Relaxed structures: Na5CuO2Te

Shear strain was applied to Na5CuO2Te between [100] and [001]. The strain is the decrease of the right angle between them, in hundredths of a radian. Indices refer to the conventional cell of the ordered crystal (P4/mmm). Only the atoms relaxed in the strained cells.

Na5CuO2Te (P4/mmm), +1.2% shear strain between [100] and [001], relaxed in HSE06 (VASP):
{"group": "P2/m", "cell": {"a": 4.705, "b": 4.705, "c": 8.428, "beta": 90.69}, "sites": [["Cu", "1c", 0, 0, 0.5], ["Na", "1a", 0, 0, 0], ["Na", "2m", 0.4966, 0, 0.7451], ["Na", "2n", 0.0042, 0.5, 0.255], ["O", "2m", 0.0048, 0, 0.2867], ["Te", "1e", 0.5, 0.5, 0]]}

Na5CuO2Te (P4/mmm), +1.2% shear strain between [100] and [001], relaxed in PBEsol (GPAW):
{"group": "P2/m", "cell": {"a": 4.696, "b": 4.696, "c": 8.348, "beta": 90.69}, "sites": [["Cu", "1c", 0, 0, 0.5], ["Na", "1a", 0, 0, 0], ["Na", "2m", 0.4967, 0, 0.7423], ["Na", "2n", 0.0042, 0.5, 0.2578], ["O", "2m", 0.0046, 0, 0.2847], ["Te", "1e", 0.5, 0.5, 0]]}

Na5CuO2Te (P4/mmm), +2.4% shear strain between [100] and [001], relaxed in HSE06 (VASP):
{"group": "P2/m", "cell": {"a": 4.705, "b": 4.705, "c": 8.429, "beta": 91.38}, "sites": [["Cu", "1c", 0, 0, 0.5], ["Na", "1a", 0, 0, 0], ["Na", "2m", 0.4933, 0, 0.7451], ["Na", "2n", 0.0083, 0.5, 0.2551], ["O", "2m", 0.0095, 0, 0.2869], ["Te", "1e", 0.5, 0.5, 0]]}

Na5CuO2Te (P4/mmm), +2.4% shear strain between [100] and [001], relaxed in PBEsol (GPAW):
{"group": "P2/m", "cell": {"a": 4.696, "b": 4.696, "c": 8.349, "beta": 91.38}, "sites": [["Cu", "1c", 0, 0, 0.5], ["Na", "1a", 0, 0, 0], ["Na", "2m", 0.4934, 0, 0.7423], ["Na", "2n", 0.0084, 0.5, 0.2579], ["O", "2m", 0.0093, 0, 0.2849], ["Te", "1e", 0.5, 0.5, 0]]}

Na5CuO2Te (P4/mmm), +3.6% shear strain between [100] and [001], relaxed in HSE06 (VASP):
{"group": "P2/m", "cell": {"a": 4.705, "b": 4.705, "c": 8.429, "beta": 92.06}, "sites": [["Cu", "1c", 0, 0, 0.5], ["Na", "1a", 0, 0, 0], ["Na", "2m", 0.4903, 0, 0.7452], ["Na", "2n", 0.0128, 0.5, 0.2553], ["O", "2m", 0.014, 0, 0.2871], ["Te", "1e", 0.5, 0.5, 0]]}

Na5CuO2Te (P4/mmm), +3.6% shear strain between [100] and [001], relaxed in PBEsol (GPAW):
{"group": "P2/m", "cell": {"a": 4.697, "b": 4.696, "c": 8.349, "beta": 92.06}, "sites": [["Cu", "1c", 0, 0, 0.5], ["Na", "1a", 0, 0, 0], ["Na", "2m", 0.4902, 0, 0.7424], ["Na", "2n", 0.0126, 0.5, 0.2582], ["O", "2m", 0.0138, 0, 0.2851], ["Te", "1e", 0.5, 0.5, 0]]}
